Relaxed structures: amorphous Hf60Lu40 oxide

A learned potential made each cell by melting and quenching, and DFT then relaxed it at 0 K.

A cell of the glass, with its volume free (Hf21Lu14O63), relaxed in r2SCAN+rVV10:
98
Lattice="10.7691 0 0 0 10.7691 0 0 0 10.7691" pbc="T T T"
O 4.613 5.299 0.134
O 10.115 5.658 0.067
O 8.246 2.705 0.204
O 5.628 2.794 0.186
Hf 6.09 8.471 0.206
Hf 9.292 9.458 0.193
O 5.74 10.377 0.164
Lu 1.563 8.851 0.335
O 3.117 1.733 0.632
O 0.467 10.723 0.759
Hf 9.868 1.554 0.893
Hf 3.732 3.6 0.918
Hf 1.36 5.697 1.231
O 3.105 10.029 1.345
O 4.639 7.723 1.41
O 10.226 8.102 1.407
O 0.579 2.597 1.719
Hf 8.939 6.425 1.672
Hf 6.914 2.896 1.791
O 7.543 4.873 1.833
O 7.171 7.579 1.777
O 8.816 10.654 1.873
Lu 5.61 5.88 2.126
O 1.924 7.498 2.09
Lu 1.924 0.877 2.351
O 2.75 4.596 2.495
O 10.552 5.31 2.515
O 5.16 3.738 2.608
O 8.965 2.562 2.657
Hf 3.463 8.62 2.894
O 6.772 1.329 3.196
O 3.829 1.486 3.357
Hf 10.69 3.502 3.419
Lu 10.651 9.061 3.431
O 8.948 7.182 3.594
O 5.241 9.506 3.572
O 10.763 0.46 3.673
Lu 7.11 8.411 3.815
O 2.096 9.818 3.854
Hf 8.679 1.024 4.026
O 1.643 2.616 3.953
O 6.093 6.568 4.078
Hf 3.573 3.313 4.231
Hf 5.269 0.58 4.42
O 3.446 7.47 4.586
O 8.766 9.743 4.583
O 10.078 2.194 5.026
O 0.36 7.96 5.124
O 10.605 4.618 5.2
O 4.588 4.773 5.261
O 5.131 2.394 5.423
O 7.831 2.708 5.402
Lu 9.694 6.473 5.435
Hf 1.085 1.317 5.586
Hf 4.948 6.716 5.694
O 6.717 10.655 5.83
Lu 2.128 8.666 6.015
O 4.09 0.01 6.116
O 2.713 2.483 6.063
Hf 6.387 3.902 6.143
O 6.631 8.071 6.157
O 8.125 5.124 6.424
Hf 9.502 3.451 6.556
Hf 8.461 9.537 6.633
O 1.065 10.439 6.701
O 4.119 8.11 7.048
O 0.391 2.28 7.246
Hf 5.414 9.654 7.192
O 9.178 0.415 7.309
O 9.233 7.715 7.296
Hf 4.092 1.917 7.431
O 5.681 5.62 7.406
O 1.745 7.156 7.595
O 6.033 2.763 7.773
O 8.516 2.918 8.235
O 10.512 4.762 8.222
Lu 7.328 6.941 8.193
O 7.209 9.645 8.211
O 5.118 0.448 8.548
O 3.711 3.654 8.492
Lu 0.225 0.468 8.635
Lu 7.444 1.099 8.727
O 2.563 1.238 8.768
Lu 1.595 3.368 8.83
Lu 0.066 6.948 8.789
Lu 3.429 7.177 8.98
Lu 5.665 4.331 9.305
O 5.547 7.677 9.258
O 7.631 5.27 9.503
O 10.74 9.067 9.515
O 3.125 9.234 9.61
Hf 9.239 4.061 9.731
O 10.697 2.451 9.929
O 9.068 0.411 9.967
Hf 3.883 0.213 10.312
O 1.698 6.851 10.29
O 8.053 8.069 10.251
O 2.062 4.289 10.738

A cell of the glass, with its volume free (Hf21Lu14O63), relaxed in r2SCAN+rVV10:
98
Lattice="10.6697 0 0 0 10.6697 0 0 0 10.6697" pbc="T T T"
Hf 5.055 1.126 0.105
Hf 8.438 0.642 0.238
O 6.477 7.749 0.269
O 4.229 9.789 0.316
O 6.885 2.125 0.504
O 3.534 2.324 0.682
O 9.086 6.147 1.008
Lu 9.698 8.316 1.393
O 1.071 4.968 1.504
Hf 2.449 9.155 1.509
O 4.865 5.668 1.648
Hf 5.856 9.178 1.604
O 1.091 2.165 1.712
Lu 10.093 3.51 1.711
Lu 7.039 5.988 1.655
Lu 3.217 4.201 1.77
O 1.364 7.446 1.802
O 0.373 9.868 1.94
O 7.912 9.914 1.877
O 5.499 0.478 2.071
O 9.269 1.423 2.068
O 4.087 8.495 2.514
O 2.537 0.15 2.698
O 6.58 7.794 2.954
Hf 0.527 0.771 3.173
O 7.044 2.387 3.437
O 4.21 3.241 3.44
O 9.845 7.405 3.352
Hf 7.745 0.569 3.485
O 9.799 4.591 3.502
O 2.771 5.51 3.495
Hf 0.799 6.156 3.474
Lu 4.644 6.722 3.625
O 6.846 5.426 3.692
Lu 4.23 1.086 3.757
O 1.413 2.198 4.508
Hf 6.086 3.702 4.496
Lu 8.107 7.093 4.462
O 6.017 0.072 4.644
O 9.39 0.882 4.619
O 8.059 9.255 4.814
O 1.54 7.495 4.949
O 0.757 10.259 5.1
Lu 2.891 4.011 5.217
O 0.865 4.993 5.277
Hf 9.639 4.075 5.419
O 4.746 5.34 5.389
O 3.248 0.28 5.549
O 4.292 8.241 5.47
O 5.024 2.551 5.726
O 7.641 3.855 5.812
Hf 2.362 9.095 5.867
Hf 6.168 9.268 5.962
O 9.25 5.95 6.094
O 6.535 7.254 6.119
Hf 9.499 9.955 6.086
Hf 1.287 1.297 6.33
O 10.601 2.939 6.787
Lu 0.786 6.461 6.901
Hf 4.311 6.634 6.949
O 2.698 2.547 6.983
O 10.533 8.51 7.035
O 2.764 5.305 7.147
Lu 4.444 1.259 7.229
Lu 7.276 5.545 7.176
O 7.767 9.611 7.329
O 10.246 0.602 7.474
O 2.671 7.861 7.547
O 5.151 9.972 7.596
O 2.021 10.262 7.63
O 5.255 5.256 8.185
O 8.543 4.207 8.299
Lu 3.277 3.806 8.64
O 5.113 7.845 8.641
Hf 10.02 2.54 8.711
O 8.034 6.985 8.695
O 8.219 1.63 9.028
O 5.276 2.579 8.974
O 0.436 5.497 8.973
Hf 3.472 9.335 9.015
Lu 0.075 9.584 8.993
Hf 7.071 8.786 9.08
O 3.553 0.79 9.296
O 1.372 2.742 9.302
Hf 7.075 3.252 9.547
Hf 9.217 5.727 9.734
O 10.644 7.637 10.134
O 8.832 9.443 10.069
O 10.409 0.96 10.156
Lu 4.919 6.302 10.174
O 3.098 5.052 10.329
O 1.785 9.947 10.319
O 6.535 10.378 10.269
O 9.361 3.654 10.434
O 6.889 5.05 10.39
O 3 7.675 10.356
Hf 1.805 1.363 10.634
Hf 1.493 6.35 10.66

A cell of the glass, with its volume free (Hf21Lu14O63), relaxed in r2SCAN+rVV10:
98
Lattice="10.9483 0 0 0 10.9483 0 0 0 10.9483" pbc="T T T"
Lu 10.19 5.788 0.106
O 4.743 10.558 0.213
O 5.408 7.41 0.265
O 10.261 8.074 0.303
O 1.646 0.653 0.52
O 7.163 1.511 0.547
O 0.409 4.176 0.794
Lu 6.335 9.3 0.812
Hf 1.285 8.1 0.888
Hf 3.561 0.973 1.032
Hf 0.47 2.23 1.029
Hf 2.371 4.896 1.046
O 9.58 1.48 1.111
O 8.432 9.971 1.134
Hf 5.987 2.98 1.316
O 2.49 2.835 1.53
Hf 5.896 6.158 1.768
O 4.184 5.085 2.1
O 2.173 6.707 2.132
O 7.369 7.685 2.068
Hf 9.408 8.449 2.216
Hf 8.151 0.698 2.34
O 9.971 6.517 2.251
O 6.915 4.541 2.418
O 0.476 9.145 2.487
O 4.614 1.976 2.558
O 2.836 0.186 2.827
O 0.517 2.409 3.031
O 6.457 10.405 2.969
O 6.992 2.184 3.076
O 5.098 7.223 3.331
Hf 2.457 2.141 3.566
Hf 3.357 6.33 3.768
O 9.297 0.689 3.932
O 9.328 4.013 4.102
O 2.546 4.26 4.145
Lu 6.725 8.522 4.133
Hf 1.723 9.862 4.119
O 8.883 8.465 4.161
Hf 7.349 3.875 4.323
Lu 9.562 6.138 4.356
Lu 5.694 0.974 4.519
O 2.571 8.029 4.466
O 1.248 0.843 4.794
O 7.544 5.891 4.941
Lu 10.398 2.353 4.968
O 3.724 1.985 5.269
O 5.508 4.146 5.278
O 0.186 9.329 5.327
O 7.207 2.194 5.564
O 3.266 10.224 5.56
O 3.844 6.064 5.75
O 7.052 10.274 5.703
Lu 9.273 10.438 5.725
Hf 3.606 3.969 5.852
O 5.777 8.063 6.019
O 10.374 6.584 6.23
Lu 5.982 5.944 6.509
Lu 3.696 8.376 6.523
O 1.042 2.706 6.627
Lu 2.332 0.833 6.723
O 9.208 3.776 6.819
O 9.593 1.286 6.889
Hf 0.274 8.265 7.062
O 2.022 7.456 7.494
Hf 6.824 9.19 7.453
O 9.05 9.189 7.524
Hf 7.47 2.49 7.553
O 3.146 4.143 7.733
O 1.028 10.176 7.679
Lu 9.109 5.696 7.816
O 7.375 7.173 7.784
O 5.462 2.244 7.913
O 4.966 9.69 7.949
O 6.915 4.491 8.003
Hf 10.586 2.845 8.053
O 4.882 6.197 8.471
O 7.331 0.48 8.717
Lu 1.932 5.693 8.74
O 10.504 7.35 8.743
O 10.889 4.705 8.848
O 2.871 0.803 8.865
Lu 5.045 0.525 9.161
O 8.72 2.736 9.207
Lu 4.821 3.942 9.158
Hf 9.156 8.564 9.544
Hf 6.422 6.594 9.642
Hf 1.193 10.822 9.584
O 7.106 8.772 9.717
O 0.064 1.741 9.757
O 10.022 10.352 9.824
O 8.436 6.347 10
Hf 8.785 1.021 10.155
O 3.153 4.721 10.273
O 1.989 9.204 10.442
O 4.694 2.318 10.777
O 1.308 6.383 10.754
O 6.079 4.827 10.916

A cell of the glass, with its volume free (Hf21Lu14O63), relaxed in r2SCAN+rVV10:
98
Lattice="10.8568 0 0 0 10.8568 0 0 0 10.8568" pbc="T T T"
Lu 1.07 1.844 0.03
O 3.538 3.209 0.028
O 8.116 3.589 0.088
Hf 7.818 1.447 0.344
Hf 4.713 1.598 0.443
Hf 10.825 5.084 0.409
Lu 3.094 7.792 0.404
O 10.1 0.352 0.518
Hf 6.646 9.066 0.498
O 6.308 0.179 1.237
O 1.393 9.179 1.302
O 6.035 2.887 1.371
O 10.566 3.291 1.393
Lu 4.621 4.691 1.353
O 8.587 8.926 1.408
O 9.068 5.556 1.778
O 4.062 9.177 1.89
Hf 10.369 9.575 1.867
Hf 7.75 3.943 2.033
O 6.444 7.853 2.098
Hf 2.698 10.581 2.076
O 1.365 1.466 2.226
O 0.823 5.786 2.182
O 3.602 6.485 2.225
O 8.33 1.925 2.28
O 4.097 1.195 2.379
O 6.158 4.919 2.905
Hf 10.358 2.113 3.025
O 3.457 4.044 3.021
O 10.096 0.082 3.255
Hf 8.041 8.092 3.382
O 10.204 8.185 3.41
Hf 10.112 5.347 3.506
Hf 2.299 5.732 3.548
Lu 4.794 7.869 3.488
Lu 5.881 0.633 3.587
O 8.955 3.709 3.8
O 7.571 10.053 3.755
O 0.683 3.704 4.013
Lu 2.681 2.202 4.077
O 2.342 10.792 4.08
Hf 5.063 4.246 4.544
O 2.788 7.591 4.491
O 8.798 6.402 4.589
O 4.73 9.864 4.639
O 4.781 2.265 4.7
O 6.562 7.786 4.708
O 0.6 6.052 4.947
Hf 9.08 10.661 5.056
O 10.026 1.684 5.176
O 2.875 4.716 5.31
O 6.891 4.138 5.387
O 5.046 6.058 5.36
O 7.414 1.011 5.543
Hf 10.562 7.905 5.574
O 8.706 8.787 5.619
Hf 2.751 9.465 5.563
O 0.244 9.895 5.625
Hf 8.362 2.856 5.771
Lu 7.178 6.19 6.052
O 1.752 2.472 6.182
Hf 0.928 4.25 6.151
Lu 6.208 9.336 6.196
Lu 3.282 6.521 6.557
O 9.887 3.846 6.816
O 1.492 7.99 6.762
Lu 0.656 0.807 6.862
O 4.221 8.522 6.94
O 2.581 10.747 7.045
O 9.972 7.036 7.285
O 9.116 0.072 7.436
O 7.514 2.778 7.581
O 6.992 7.876 7.589
O 1.55 5.457 7.712
O 5.655 10.721 7.756
O 4.295 5.459 8.044
Hf 7.24 0.923 8.221
O 7.539 5.539 8.247
Hf 0.813 7.271 8.644
Lu 3.751 9.968 8.685
Hf 8.564 7.248 8.818
Lu 8.848 3.903 8.893
O 0.654 0.732 9.01
Lu 5.571 6.834 9.052
O 2.355 8.403 9.256
Lu 2.831 4.736 9.45
O 10.186 8.594 9.384
Hf 9.823 10.597 9.396
O 8.905 1.696 9.469
O 9.829 5.84 9.677
O 6.162 1.612 9.858
O 0.799 3.732 9.944
O 7.783 10.366 9.942
O 4.956 8.731 10.143
O 7.282 7.43 10.316
O 1.507 6.264 10.432
O 4.272 6.005 10.586
O 3.075 0.415 10.828

A cell of the glass, with its volume free (Hf21Lu14O63), relaxed in r2SCAN+rVV10:
98
Lattice="10.936 0 0 0 10.936 0 0 0 10.936" pbc="T T T"
Hf 4.372 2.941 0.276
O 5.381 4.73 0.264
Lu 1.714 8.638 0.336
O 4.77 7.329 0.378
O 10.336 1.996 0.466
O 0.133 5.22 0.65
O 8.017 4.6 0.787
O 6.189 1.963 0.92
O 3.395 9.935 0.897
O 9.48 9.85 0.956
O 2.945 4.242 1.156
Hf 0.049 0.209 1.415
O 1.756 1.347 1.353
Hf 3.434 6.183 1.359
O 7.802 7.248 1.428
Lu 8.495 2.581 1.546
Lu 0.956 3.39 1.463
Lu 7.624 9.33 1.67
Lu 6.519 5.646 2.035
Lu 9.533 5.854 1.993
O 2.165 7.416 2.183
O 4.167 2.282 2.328
O 1.192 9.804 2.442
O 7.702 0.603 2.486
Lu 3 0.216 2.62
O 10.004 3.754 2.693
O 6.782 3.546 3.021
O 4.512 5.55 2.959
O 10.267 1.101 3.097
Hf 6.026 1.599 3.133
O 10.345 7.34 3.23
O 1.771 3.551 3.519
Hf 3.693 3.848 3.717
O 7.974 5.746 3.748
O 7.978 9.265 3.712
O 4.809 0.156 3.852
Hf 1.06 8.228 3.891
Hf 8.917 0.012 4.25
Lu 10.924 2.807 4.507
Lu 8.778 7.597 4.721
O 2.22 0.917 4.798
O 7.67 1.74 4.758
O 4.959 2.561 4.813
O 1.46 6.465 4.761
Hf 7.477 4.034 4.896
O 10.512 9.466 4.851
O 9.365 3.907 5.492
O 3.689 4.621 5.609
O 2.171 9.042 5.569
Hf 4.001 0.871 5.733
O 10.102 1.146 5.748
O 6.355 5.268 6.027
O 6.992 7.905 6.054
O 8.133 10.442 6.104
Lu 0.865 10.789 6.146
O 4.98 10.089 6.335
Hf 2.132 5.704 6.36
O 0.996 3.834 6.471
O 9.129 6.293 6.468
Hf 8.211 1.456 6.825
O 6.856 2.992 6.815
Hf 5.106 3.966 7.125
O 3.764 2.346 7.151
O 3.303 7.052 7.235
Hf 3.494 9.033 7.234
Hf 6.766 9.505 7.228
Hf 10.064 4.654 7.29
O 2.737 10.9 7.365
Hf 7.439 6.551 7.485
O 9.351 2.809 7.812
O 0.603 6.086 7.756
O 6.752 0.538 8.002
Hf 2.093 3.085 8.16
O 3.329 4.707 8.249
O 0.941 1.386 8.327
O 5.273 8.438 8.4
O 7.987 8.311 8.466
O 5.976 5.457 8.552
O 9.324 0.26 8.686
O 8.594 5.222 8.776
O 0.342 3.895 9.148
Lu 4.189 6.542 9.145
O 2.94 9.045 9.309
Hf 10.186 1.918 9.358
O 5.631 2.953 9.365
Lu 2.476 0.341 9.632
Hf 0.576 5.954 9.816
Lu 9.403 9.347 9.791
Hf 6.544 1.072 9.929
Hf 7.136 4.272 9.932
O 2.788 2.528 9.98
O 4.621 0.563 10.055
O 8.144 2.452 10.133
O 10.805 7.744 10.194
O 2.382 6.504 10.435
Lu 4.899 9.329 10.449
O 0.64 10.417 10.465
O 6.951 10.107 10.639

A cell of the glass, with its volume free (Hf21Lu14O63), relaxed in r2SCAN+rVV10:
98
Lattice="10.7649 0 0 0 10.7649 0 0 0 10.7649" pbc="T T T"
O 9.731 7.609 0.017
Hf 7.51 0.058 0.235
Lu 2.67 9.027 0.403
O 5.603 0.637 0.536
O 9.205 4.95 0.486
Hf 0.364 6.031 0.613
O 4.212 5.444 0.74
O 7.046 8.81 0.748
Hf 9.965 2.99 0.921
O 0.688 9.568 1.149
O 1.966 7.073 1.173
O 0.91 4.177 1.355
O 6.725 6.164 1.383
O 4.45 8.086 1.391
O 2.887 0.141 1.625
O 0.394 1.491 1.578
Hf 5.34 4.18 1.8
Lu 9.642 8.716 1.916
O 8.464 10.652 1.966
O 4.05 2.722 2.202
Hf 8.386 5.521 2.404
O 10.165 6.507 2.436
Lu 4.758 0.759 2.538
O 8.756 3.445 2.506
Hf 6.269 8.037 2.47
Hf 1.203 0.065 2.771
Hf 3.219 6.87 2.773
Lu 2.213 3.608 3.174
O 4.075 5.021 3.281
O 6.624 4.547 3.404
O 7.951 7.47 3.399
O 5.975 9.736 3.432
O 6.495 1.766 3.748
O 1.787 5.812 3.688
O 2.862 8.634 3.732
O 10.502 9.805 3.732
O 1.711 1.594 3.935
O 5.039 7.189 3.965
Lu 7.887 0.031 4.088
Hf 8.001 3.202 4.43
O 0.362 3.639 4.507
O 8.813 5.182 4.602
O 4.213 0.241 4.713
O 9.217 1.62 4.719
Hf 0.155 5.631 4.76
Hf 4.472 9.015 4.939
Hf 5.255 4.942 5.019
O 3.991 3.254 5.22
O 10.118 7.403 5.212
O 8.461 9.271 5.461
Hf 0.357 1.889 5.555
Hf 8.111 7.257 5.573
Hf 5.358 1.586 5.694
O 6.526 3.379 5.816
Hf 10.51 9.342 5.793
O 1.162 0.051 5.997
O 6.826 0.44 6.114
O 6.205 8.445 6.065
O 6.592 5.997 6.168
O 0.888 5.479 6.57
O 4.041 5.539 6.583
O 3.707 8.416 6.78
O 1.555 2.68 6.97
Hf 3.334 3.421 7.123
O 0.88 8.44 7.156
O 9.847 2.281 7.268
O 4.04 1.301 7.352
Hf 5.368 7.119 7.43
O 9.657 10.313 7.414
O 8.627 7.619 7.612
Lu 7.498 9.758 7.552
Lu 2.427 10.102 7.73
Lu 2.14 6.758 7.892
Lu 0.235 4.102 8.155
O 5.12 3.342 8.257
O 8.885 4.463 8.409
O 2.56 4.602 8.607
Hf 9.818 1.09 8.841
O 6.131 8.473 8.756
O 6.769 0.998 8.884
Lu 7.216 3.329 8.977
O 0.791 0.137 9.148
O 4.072 6.686 9.072
Lu 10.561 8.804 9.082
O 6.402 5.661 9.173
O 0.339 6.049 9.312
Lu 8.591 6.277 9.314
O 1.961 8.471 9.302
Hf 4.821 1.377 9.46
Hf 4.315 4.655 9.679
O 8.821 10.119 9.67
O 3.418 10.723 9.668
O 0.223 2.636 9.837
O 3.427 2.695 10.114
O 8.599 1.939 10.475
Lu 5.652 7.318 10.474
Lu 1.859 1.376 10.643
O 5.919 3.459 10.746
